Relaxed surfaces of P2O5 (Pnma)

Miller indices refer to the conventional cell with roughly a = 20.1 Å, b = 4.9 Å, c = 7.1 Å. A slab's termination, or an adsorbate's site, needn't be the most stable one. Unless it was free, the lattice is the bulk crystal's, which may come from another functional.

A (100) slab (40 O and 16 P atoms), relaxed in r2SCAN+rVV10:
56
Lattice="4.9029 0 0 0 7.1646 0 0 0 33.4451" pbc="T T F"
O 3.677 0.487 6.794
P 3.677 1.111 8.088
O 2.453 2.08 8.377
O 4.901 2.08 8.377
O 3.677 4.869 8.465
O 3.677 0.155 9.365
P 1.226 2.147 9.367
P 3.677 5.752 9.605
O 1.226 3.691 9.705
O 1.226 1.187 10.447
O 0.013 5.653 10.586
O 2.439 5.653 10.586
P 1.226 4.706 10.907
O 3.677 2.971 11.241
O 1.226 4.189 12.268
P 3.677 2.463 12.605
O 2.463 1.519 12.931
O 4.892 1.519 12.931
O 3.677 5.979 13.07
O 3.677 3.478 13.802
P 1.226 1.415 13.91
P 3.677 5.015 14.147
O 1.226 7.011 14.138
O 1.226 2.276 15.068
O 0.005 5.088 15.129
O 2.446 5.088 15.129
P 1.226 6.049 15.405
O 3.677 3.093 16.743
O 1.226 6.675 16.702
P 3.677 2.467 18.04
O 2.457 1.506 18.316
O 4.898 1.506 18.316
O 3.677 5.858 18.377
P 1.226 1.432 19.298
O 3.677 3.428 19.307
P 3.677 4.997 19.535
O 1.226 7.06 19.643
O 1.226 2.397 20.375
O 0.011 5.101 20.515
O 2.44 5.101 20.515
P 1.226 6.045 20.84
O 3.677 0.606 21.177
O 1.226 6.553 22.204
P 3.677 1.123 22.538
O 2.464 2.071 22.859
O 4.89 2.071 22.859
O 3.677 4.769 22.998
O 3.677 0.109 23.74
P 1.226 2.17 23.84
O 1.226 3.737 24.08
P 3.677 5.73 24.078
O 1.226 1.287 24.98
O 0.002 5.663 25.068
O 2.45 5.663 25.068
P 1.226 4.693 25.358
O 1.226 4.069 26.652
